Relaxed crystal structures

KEuSiS4 (P21), relaxed in PBE:
{"group": "P2_1", "cell": {"a": 6.629, "b": 6.707, "c": 8.764, "beta": 107.13}, "sites": [["K", "2a", 0.2272, 0, 0.4334], ["Eu", "2a", 0.2695, 0.03, 0.9466], ["Si", "2a", 0.2779, 0.4835, 0.1787], ["S", "2a", 0.0849, 0.4314, 0.9397], ["S", "2a", 0.0847, 0.4818, 0.3322], ["S", "2a", 0.4857, 0.7555, 0.7729], ["S", "2a", 0.4646, 0.749, 0.2051]]}

EuPtSi3 (I4mm), relaxed in PBE:
{"group": "I4mm", "cell": {"a": 4.305, "c": 9.78}, "sites": [["Eu", "2a", 0, 0, 0], ["Pt", "2a", 0, 0, 0.6485], ["Si", "2a", 0, 0, 0.4021], ["Si", "4b", 0, 0.5, 0.2625]]}

LaAlSi (I41md), relaxed in PBE:
{"group": "I4_1md", "cell": {"a": 4.323, "c": 14.703}, "sites": [["La", "4a", 0, 0, 0], ["Al", "4a", 0, 0, 0.5835], ["Si", "4a", 0, 0, 0.4167]]}

LaAuSi (I41md), relaxed in PBE:
{"group": "I4_1md", "cell": {"a": 4.316, "c": 15.156}, "sites": [["La", "4a", 0, 0, 0], ["Au", "4a", 0, 0, 0.5852], ["Si", "4a", 0, 0, 0.4181]]}

LaOsSi3 (I4mm), relaxed in PBE:
{"group": "I4mm", "cell": {"a": 4.293, "c": 10.017}, "sites": [["La", "2a", 0, 0, 0], ["Os", "2a", 0, 0, 0.6566], ["Si", "2a", 0, 0, 0.4201], ["Si", "4b", 0, 0.5, 0.2624]]}

PrAlSi (I41md), relaxed in PBE:
{"group": "I4_1md", "cell": {"a": 4.256, "c": 14.646}, "sites": [["Pr", "4a", 0, 0, 0], ["Al", "4a", 0, 0, 0.5839], ["Si", "4a", 0, 0, 0.4177]]}

BaPtSi3 (I4mm), relaxed in PBE:
{"group": "I4mm", "cell": {"a": 4.438, "c": 10.096}, "sites": [["Ba", "2a", 0, 0, 0], ["Pt", "2a", 0, 0, 0.6483], ["Si", "2a", 0, 0, 0.3936], ["Si", "4b", 0, 0.5, 0.2565]]}

ReAlSi (I4mm), relaxed in PBE:
{"group": "I4mm", "cell": {"a": 3.194, "c": 8.079}, "sites": [["Re", "2a", 0, 0, 0], ["Al", "2a", 0, 0, 0.3255], ["Si", "2a", 0, 0, 0.6517]]}

OsBeSi (I4mm), relaxed in PBE:
{"group": "I4mm", "cell": {"a": 3.003, "c": 7.633}, "sites": [["Os", "2a", 0, 0, 0], ["Be", "2a", 0, 0, 0.3361], ["Si", "2a", 0, 0, 0.6718]]}

LiIrSi (I4mm), relaxed in PBE:
{"group": "I4mm", "cell": {"a": 3.02, "c": 8.179}, "sites": [["Ir", "2a", 0, 0, 0], ["Li", "2a", 0, 0, 0.3242], ["Si", "2a", 0, 0, 0.6575]]}
